Relaxed surfaces of BiSbCu2S4 (Cm)

Miller indices refer to the conventional cell with roughly a = 14.9 Å, b = 3.9 Å, c = 6.2 Å, beta = 100.7°. A slab's termination, or an adsorbate's site, needn't be the most stable one. Unless it was free, the lattice is the bulk crystal's, which may come from another functional.

A (001) slab (3 Bi, 6 Cu, 12 S and 3 Sb atoms), relaxed in r2SCAN+D4 with the first 8 atoms held:
24
Lattice="3.8573 0 0 1.9286 7.3912 0 0 0 30.2953" pbc="T T F"
Cu 3.857 3.659 13.205
S 3.857 5.988 13.412
Bi 3.857 0.38 13.668
S 1.929 2.847 14.138
S 3.857 0.38 16.232
Sb 1.929 2.827 16.59
S 3.857 4.525 16.89
Cu 3.857 6.878 17.091
S 3.857 5.089 7.063
Bi 1.929 6.775 7.607
Cu 3.857 3.148 8.064
S 1.929 1.956 8.229
S 1.929 6.625 10.178
Sb 1.929 1.671 10.65
S 3.857 3.4 10.937
Cu 3.857 5.787 11.117
Cu 3.857 4.737 19.195
S 3.857 7.073 19.358
Bi 3.857 1.502 19.661
S 1.929 3.918 20.16
S 3.857 1.267 22.187
Cu 1.929 0.109 22.288
Sb 1.929 3.848 22.651
S 3.857 5.452 23.055

A (010) slab (6 Bi, 12 Cu, 24 S and 6 Sb atoms), relaxed in r2SCAN+D4 with the first 16 atoms held:
48
Lattice="6.0662 0 0 -2.5604 14.5591 0 0 0 24.1032" pbc="T T F"
Bi 1.374 0.923 11.087
S 3.899 1.366 11.087
S 0.984 5.854 11.087
Sb 3.395 6.298 11.087
Cu 3.31 9.675 11.087
S -0.467 9.914 11.087
S 2.705 11.958 11.087
Cu -1.075 12.172 11.087
Cu 4.59 2.395 13.016
S 0.813 2.634 13.016
S 3.985 4.678 13.016
Cu 0.205 4.893 13.016
Bi 0.094 8.202 13.016
S 2.619 8.646 13.016
S -0.296 13.133 13.016
Sb 2.115 13.578 13.016
S -0.494 9.873 7.071
S 4.056 1.425 7.195
S 0.807 5.824 7.234
S 2.745 11.982 7.24
Bi 1.718 0.76 7.375
Sb 3.05 6.439 7.476
Cu 3.449 9.918 7.891
Cu -1.132 11.875 7.889
Bi -0.143 8.267 8.958
Sb 2.354 13.525 9.03
S 0.869 2.582 9.106
Cu 4.654 2.359 9.174
S 3.926 4.71 9.184
Cu 0.154 4.863 9.194
S 2.52 8.44 9.152
S -0.191 13.31 9.185
S 1.089 6.031 14.919
Cu 3.373 9.638 14.929
S 2.645 11.99 14.919
Cu -1.126 12.142 14.909
S 3.801 1.161 14.951
S -0.411 9.862 14.997
Bi 1.137 0.987 15.145
Sb 3.634 6.246 15.074
Cu 4.73 2.639 16.212
Cu 0.148 4.596 16.214
Sb 1.77 13.719 16.628
Bi 0.438 8.04 16.728
S 4.026 4.702 16.863
S 2.775 8.704 16.908
S -0.473 13.103 16.869
S 0.786 2.593 17.032

A (100) slab (2 Bi, 4 Cu, 8 S and 2 Sb atoms), relaxed in r2SCAN+D4 with the first 8 atoms held:
16
Lattice="3.8573 0 0 0 6.0662 0 0 0 26.9749" pbc="T T F"
Bi 1.929 0.094 10.754
S 1.929 2.619 11.197
Cu 0 3.31 12.226
S 0 5.599 12.465
S 0 2.705 14.51
Cu 0 4.991 14.724
S 1.929 5.77 15.685
Sb 1.929 2.115 16.129
S 1.929 3.98 7.155
Cu 1.929 0.06 7.727
S 0 1.03 8.208
Sb 0 3.424 8.762
Bi 0 4.854 18.158
S 0 1.317 18.589
Cu 1.929 2.255 19.13
S 1.929 4.353 19.868

A (111) slab (4 Bi, 8 Cu, 16 S and 4 Sb atoms), relaxed in r2SCAN+D4 with the first 12 atoms held:
32
Lattice="7.1887 0 0 -0.0454 7.6386 0 0 0 26.4282" pbc="T T F"
S 2.328 3.317 11.254
S 5.949 4.432 11.627
S 1.175 7.32 11.758
S 4.77 0.899 12.115
Cu 4.257 3.15 12.488
Sb 0.795 4.464 12.994
Bi 4.163 6.322 13.434
Cu 0.769 0.057 13.974
S 0.258 2.331 14.356
S 3.88 3.446 14.729
S 6.294 6.334 14.86
S 2.655 7.551 15.217
Bi 1.136 0.241 7.416
S 4.388 4.38 8.108
Cu 4.664 2.228 8.51
S 0.857 5.423 8.471
S 3.302 0.511 8.634
S 6.85 1.786 8.917
Cu 6.275 4.198 9.37
Sb 2.99 5.376 9.843
Bi 6.219 7.247 10.4
Cu 2.854 1.047 10.835
Cu 2.186 2.142 15.622
Sb 5.939 3.46 16.034
Bi 1.94 5.392 16.674
Cu 5.999 5.907 17.113
S 5.342 1.485 17.479
S 1.766 2.615 17.834
Cu 0.304 0.952 17.984
S 4.136 5.246 18.199
S 0.515 6.462 18.468
Sb 3.889 2.864 19.001
